Relaxed structures from a DFT study of atomic Cl adsorbed on Al-terminated RuAl(100) precovered with 20.5 O per nm²

They can include metastable forms and reference structures, such as a clean host or a free molecule. Learned potentials proposed many of the starting structures, and made any amorphous part.

A slab (Al48ClO22Ru36), relaxed in rev-vdW-DF2 with the first 48 atoms held:
107
Lattice="10.7907 0 0 -4.1503 9.9606 0 0 0 25" pbc="T T F"
Al 0 0 6
Al 4.15 0.83 6
Al 8.3 1.66 6
Al 1.66 2.49 6
Al 5.81 3.32 6
Al -0.83 4.15 6
Al 3.32 4.98 6
Al 7.471 5.81 6
Al 0.83 6.64 6
Al 4.98 7.471 6
Al -1.66 8.3 6
Al 2.49 9.131 6
Ru 2.075 0.415 7.496
Ru 6.225 1.245 7.496
Ru -0.415 2.075 7.496
Ru 3.735 2.905 7.496
Ru 7.886 3.735 7.496
Ru 1.245 4.565 7.496
Ru 5.395 5.395 7.496
Ru -1.245 6.225 7.496
Ru 2.905 7.056 7.496
Ru 7.055 7.886 7.496
Ru 0.415 8.716 7.496
Ru 4.565 9.546 7.496
Al 0 0 8.993
Al 4.15 0.83 8.993
Al 8.3 1.66 8.993
Al 1.66 2.49 8.993
Al 5.81 3.32 8.993
Al -0.83 4.15 8.993
Al 3.32 4.98 8.993
Al 7.471 5.81 8.993
Al 0.83 6.64 8.993
Al 4.98 7.471 8.993
Al -1.66 8.3 8.993
Al 2.49 9.131 8.993
Ru 2.075 0.415 10.489
Ru 6.225 1.245 10.489
Ru -0.415 2.075 10.489
Ru 3.735 2.905 10.489
Ru 7.886 3.735 10.489
Ru 1.245 4.565 10.489
Ru 5.395 5.395 10.489
Ru -1.245 6.225 10.489
Ru 2.905 7.056 10.489
Ru 7.055 7.886 10.489
Ru 0.415 8.716 10.489
Ru 4.565 9.546 10.489
Al 10.771 0 11.925
Al 4.154 0.837 11.919
Al 8.307 1.643 11.938
Al 1.66 2.526 11.945
Al 5.807 3.318 11.917
Al -0.827 4.121 11.939
Al 3.311 4.99 11.934
Al 7.465 5.808 11.913
Al 0.846 6.624 11.928
Al 5.017 7.464 11.894
Al -1.663 8.305 11.913
Al 2.459 9.147 11.895
Ru 2.1 0.456 13.398
Ru 6.19 1.202 13.447
Ru -0.388 2.114 13.443
Ru 3.766 2.95 13.427
Ru 7.852 3.691 13.42
Ru 5.437 5.438 13.432
Ru -1.275 6.193 13.389
Ru 2.992 7.136 13.364
Ru 7.073 7.912 13.421
Ru 0.399 8.689 13.415
Ru 4.482 9.478 13.381
Ru 1.211 4.515 13.489
O 2.329 5.836 14.802
O 9.278 0.825 14.872
O 2.961 1.72 14.891
O 7.009 2.454 14.948
O 4.632 4.22 14.898
O 8.653 4.92 14.894
O 6.274 6.721 14.94
O -0.479 7.417 14.857
O 3.725 8.293 14.943
O -2.849 9.189 14.87
O 1.194 9.862 14.945
Al -0.933 3.591 15.412
Al 0.028 0.259 15.721
Al 1.826 3.027 15.668
Al 0.792 6.364 15.683
O 0.425 4.619 15.774
O 0.419 1.997 15.854
Al 4.133 0.853 16.047
Al 7.957 1.317 16.026
Al 5.776 3.337 16.049
Al 7.484 5.798 16.042
Al 3.54 5.2 16.097
Al 5.117 7.719 16.074
Al -1.658 8.302 16.058
Al 2.319 8.822 16.081
O 1.396 7.544 16.738
O 6.04 9.004 16.729
O 5.123 1.986 16.815
O 2.794 3.84 16.806
O 6.57 4.61 16.82
O -2.296 6.924 16.806
O -1.016 9.675 16.81
O 7.326 0.055 16.933
O 4.264 6.505 16.889
Cl 8.912 2.839 17.347

A slab (Al48ClO22Ru36), relaxed in rev-vdW-DF2 with the first 48 atoms held:
107
Lattice="10.7907 0 0 -4.1503 9.9606 0 0 0 25" pbc="T T F"
Al 0 0 6
Al 4.15 0.83 6
Al 8.3 1.66 6
Al 1.66 2.49 6
Al 5.81 3.32 6
Al -0.83 4.15 6
Al 3.32 4.98 6
Al 7.471 5.81 6
Al 0.83 6.64 6
Al 4.98 7.471 6
Al -1.66 8.3 6
Al 2.49 9.131 6
Ru 2.075 0.415 7.496
Ru 6.225 1.245 7.496
Ru -0.415 2.075 7.496
Ru 3.735 2.905 7.496
Ru 7.886 3.735 7.496
Ru 1.245 4.565 7.496
Ru 5.395 5.395 7.496
Ru -1.245 6.225 7.496
Ru 2.905 7.056 7.496
Ru 7.055 7.886 7.496
Ru 0.415 8.716 7.496
Ru 4.565 9.546 7.496
Al 0 0 8.993
Al 4.15 0.83 8.993
Al 8.3 1.66 8.993
Al 1.66 2.49 8.993
Al 5.81 3.32 8.993
Al -0.83 4.15 8.993
Al 3.32 4.98 8.993
Al 7.471 5.81 8.993
Al 0.83 6.64 8.993
Al 4.98 7.471 8.993
Al -1.66 8.3 8.993
Al 2.49 9.131 8.993
Ru 2.075 0.415 10.489
Ru 6.225 1.245 10.489
Ru -0.415 2.075 10.489
Ru 3.735 2.905 10.489
Ru 7.886 3.735 10.489
Ru 1.245 4.565 10.489
Ru 5.395 5.395 10.489
Ru -1.245 6.225 10.489
Ru 2.905 7.056 10.489
Ru 7.055 7.886 10.489
Ru 0.415 8.716 10.489
Ru 4.565 9.546 10.489
Al 10.769 0.017 11.937
Al 4.15 0.834 11.917
Al 8.313 1.642 11.94
Al 1.659 2.519 11.94
Al 5.815 3.316 11.915
Al -0.833 4.131 11.924
Al 3.303 4.989 11.937
Al 7.47 5.803 11.918
Al 0.846 6.625 11.931
Al 5.017 7.464 11.893
Al -1.658 8.298 11.918
Al 2.456 9.145 11.893
Ru 2.09 0.447 13.409
Ru 6.185 1.202 13.435
Ru -0.373 2.148 13.44
Ru 3.763 2.947 13.421
Ru 7.866 3.684 13.428
Ru 5.433 5.425 13.425
Ru -1.273 6.179 13.401
Ru 2.994 7.132 13.358
Ru 7.072 7.913 13.414
Ru 0.402 8.693 13.418
Ru 4.49 9.472 13.373
Ru 1.19 4.497 13.493
O 2.351 5.819 14.806
O 9.321 0.756 14.893
O 2.947 1.727 14.887
O 6.992 2.422 14.892
O 4.652 4.189 14.888
O 8.679 4.904 14.893
O -0.454 7.403 14.866
O -2.863 9.144 14.915
O 1.187 9.89 14.945
O 6.303 6.719 14.954
O 3.718 8.312 14.954
Al 0.135 0.392 15.597
Al 1.83 3.073 15.643
Al -0.961 3.577 15.677
Al 0.843 6.384 15.695
O 0.423 4.651 15.775
O 0.427 2.079 15.929
Al 5.05 7.595 15.948
Al 4.12 0.875 16.048
Al 5.829 3.314 16.05
Al 8.06 1.456 16.108
Al 3.569 5.151 16.095
Al 7.527 5.758 16.059
Al -1.605 8.279 16.061
Al 2.33 8.908 16.09
O 1.418 7.607 16.725
O 5.12 1.993 16.82
O 8.804 2.822 16.808
O 2.798 3.824 16.818
O 6.505 4.654 16.819
O -2.302 6.933 16.817
O -1.029 9.688 16.803
O 7.396 0.117 16.906
O 4.236 6.483 16.901
Cl 6.135 9.055 17.31

A slab (Al48ClO22Ru36), relaxed in rev-vdW-DF2 with the first 48 atoms held:
107
Lattice="10.7907 0 0 -4.1503 9.9606 0 0 0 25" pbc="T T F"
Al 0 0 6
Al 4.15 0.83 6
Al 8.3 1.66 6
Al 1.66 2.49 6
Al 5.81 3.32 6
Al -0.83 4.15 6
Al 3.32 4.98 6
Al 7.471 5.81 6
Al 0.83 6.64 6
Al 4.98 7.471 6
Al -1.66 8.3 6
Al 2.49 9.131 6
Ru 2.075 0.415 7.496
Ru 6.225 1.245 7.496
Ru -0.415 2.075 7.496
Ru 3.735 2.905 7.496
Ru 7.886 3.735 7.496
Ru 1.245 4.565 7.496
Ru 5.395 5.395 7.496
Ru -1.245 6.225 7.496
Ru 2.905 7.056 7.496
Ru 7.055 7.886 7.496
Ru 0.415 8.716 7.496
Ru 4.565 9.546 7.496
Al 0 0 8.993
Al 4.15 0.83 8.993
Al 8.3 1.66 8.993
Al 1.66 2.49 8.993
Al 5.81 3.32 8.993
Al -0.83 4.15 8.993
Al 3.32 4.98 8.993
Al 7.471 5.81 8.993
Al 0.83 6.64 8.993
Al 4.98 7.471 8.993
Al -1.66 8.3 8.993
Al 2.49 9.131 8.993
Ru 2.075 0.415 10.489
Ru 6.225 1.245 10.489
Ru -0.415 2.075 10.489
Ru 3.735 2.905 10.489
Ru 7.886 3.735 10.489
Ru 1.245 4.565 10.489
Ru 5.395 5.395 10.489
Ru -1.245 6.225 10.489
Ru 2.905 7.056 10.489
Ru 7.055 7.886 10.489
Ru 0.415 8.716 10.489
Ru 4.565 9.546 10.489
Al 0.002 0.002 11.919
Al 4.172 0.821 11.94
Al 8.323 1.631 11.885
Al 1.663 2.487 11.912
Al 5.787 3.353 11.892
Al -0.853 4.164 11.944
Al 3.323 4.975 11.911
Al 7.496 5.795 11.94
Al 0.797 6.631 11.934
Al 4.985 7.473 11.915
Al -1.637 8.309 11.937
Al 2.466 9.147 11.934
Ru 2.107 0.459 13.421
Ru 6.279 1.366 13.371
Ru -0.44 2.022 13.424
Ru 3.759 2.957 13.43
Ru 7.844 3.606 13.367
Ru 1.225 4.527 13.41
Ru 5.414 5.423 13.421
Ru 2.881 7.015 13.386
Ru 7.076 7.925 13.404
Ru 4.541 9.53 13.422
Ru -1.2 6.306 13.485
Ru 0.367 8.643 13.479
O 5.327 0.228 14.806
O 2.951 1.74 14.892
O 0.432 3.203 14.891
O 4.602 4.234 14.94
O 8.792 4.676 14.861
O 2.045 5.747 14.876
O 6.256 6.711 14.88
O 3.705 8.216 14.858
O -2.877 9.212 14.888
O 9.471 0.791 14.99
O 7.097 2.507 15.018
Al 0.38 6.286 15.6
Al 7.696 5.901 15.702
Al -1.22 8.652 15.653
Al 2.229 8.954 15.682
O -1.657 6.958 15.774
O 0.753 7.974 15.807
Al 8.021 1.301 16.001
Al -0.83 3.895 16.008
Al -4.111 9.953 16.046
Al 4.268 1.103 16.091
Al 1.705 2.459 16.054
Al 5.939 3.552 16.072
Al 3.27 4.998 16.051
Al 4.978 7.471 16.058
O 6.814 4.87 16.733
O 7.237 0 16.757
O 0.67 1.362 16.816
O 2.598 3.658 16.827
O 0.039 5.111 16.794
O 3.949 6.355 16.808
O 5.976 8.615 16.811
O -0.883 9.871 16.794
O 5.211 2.259 16.89
Cl 8.884 2.672 17.531

A slab (Al48O22Ru36), relaxed in rev-vdW-DF2 with the first 48 atoms held:
106
Lattice="10.7907 0 0 -4.1503 9.9606 0 0 0 25" pbc="T T F"
Al 0 0 6
Al 4.15 0.83 6
Al 8.3 1.66 6
Al 1.66 2.49 6
Al 5.81 3.32 6
Al -0.83 4.15 6
Al 3.32 4.98 6
Al 7.471 5.81 6
Al 0.83 6.64 6
Al 4.98 7.471 6
Al -1.66 8.3 6
Al 2.49 9.131 6
Ru 2.075 0.415 7.496
Ru 6.225 1.245 7.496
Ru -0.415 2.075 7.496
Ru 3.735 2.905 7.496
Ru 7.886 3.735 7.496
Ru 1.245 4.565 7.496
Ru 5.395 5.395 7.496
Ru -1.245 6.225 7.496
Ru 2.905 7.056 7.496
Ru 7.055 7.886 7.496
Ru 0.415 8.716 7.496
Ru 4.565 9.546 7.496
Al 0 0 8.993
Al 4.15 0.83 8.993
Al 8.3 1.66 8.993
Al 1.66 2.49 8.993
Al 5.81 3.32 8.993
Al -0.83 4.15 8.993
Al 3.32 4.98 8.993
Al 7.471 5.81 8.993
Al 0.83 6.64 8.993
Al 4.98 7.471 8.993
Al -1.66 8.3 8.993
Al 2.49 9.131 8.993
Ru 2.075 0.415 10.489
Ru 6.225 1.245 10.489
Ru -0.415 2.075 10.489
Ru 3.735 2.905 10.489
Ru 7.886 3.735 10.489
Ru 1.245 4.565 10.489
Ru 5.395 5.395 10.489
Ru -1.245 6.225 10.489
Ru 2.905 7.056 10.489
Ru 7.055 7.886 10.489
Ru 0.415 8.716 10.489
Ru 4.565 9.546 10.489
Al 4.138 0.83 11.918
Al 8.291 1.61 11.947
Al 1.642 2.503 11.94
Al 5.773 3.32 11.928
Al -0.803 4.135 11.923
Al 3.379 5.017 11.915
Al 7.443 5.829 11.912
Al 0.869 6.657 11.929
Al 4.997 7.453 11.939
Al -1.673 8.337 11.922
Al 2.486 9.115 11.947
Al 6.627 9.928 11.918
Ru 1.337 4.609 13.329
Ru 2.08 0.464 13.448
Ru -0.433 2.047 13.382
Ru 7.831 3.711 13.365
Ru -1.255 6.259 13.36
Ru 0.4 8.695 13.442
Ru 6.173 1.204 13.451
Ru 3.719 2.919 13.475
Ru 5.431 5.408 13.495
Ru 2.956 7.063 13.467
Ru 7.077 7.909 13.484
Ru 4.552 9.473 13.461
O 2.966 1.647 14.789
Al -0.626 4.08 14.764
O 8.607 5.008 14.787
O 9.644 0.847 14.945
O 7.029 2.519 14.922
O 2.165 5.727 14.949
O -0.429 7.408 14.903
O 4.611 4.155 15
O 6.317 6.656 14.997
O 3.732 8.251 15.017
O -2.872 9.21 14.962
O 1.167 9.88 14.976
Al 7.983 1.125 15.478
Al 0.732 6.358 15.915
Al 0.137 0.22 16.127
Al 4.051 0.89 16.057
Al 5.848 3.304 16.13
Al 3.45 5.067 16.135
Al 7.561 5.761 16.109
Al 5.115 7.592 16.108
Al -1.638 8.297 16.058
Al 2.323 8.893 16.126
O 0.063 4.67 16.342
O 7.382 0.243 16.784
O 4.979 2.056 16.846
O -2.211 6.904 16.834
O 1.442 7.607 16.831
O 6.017 8.836 16.839
O -1.018 9.661 16.845
O 0.5 1.743 16.859
Al 1.115 3.303 16.907
O 6.853 4.436 16.884
O 4.317 6.315 16.881
O 2.637 3.94 17.13
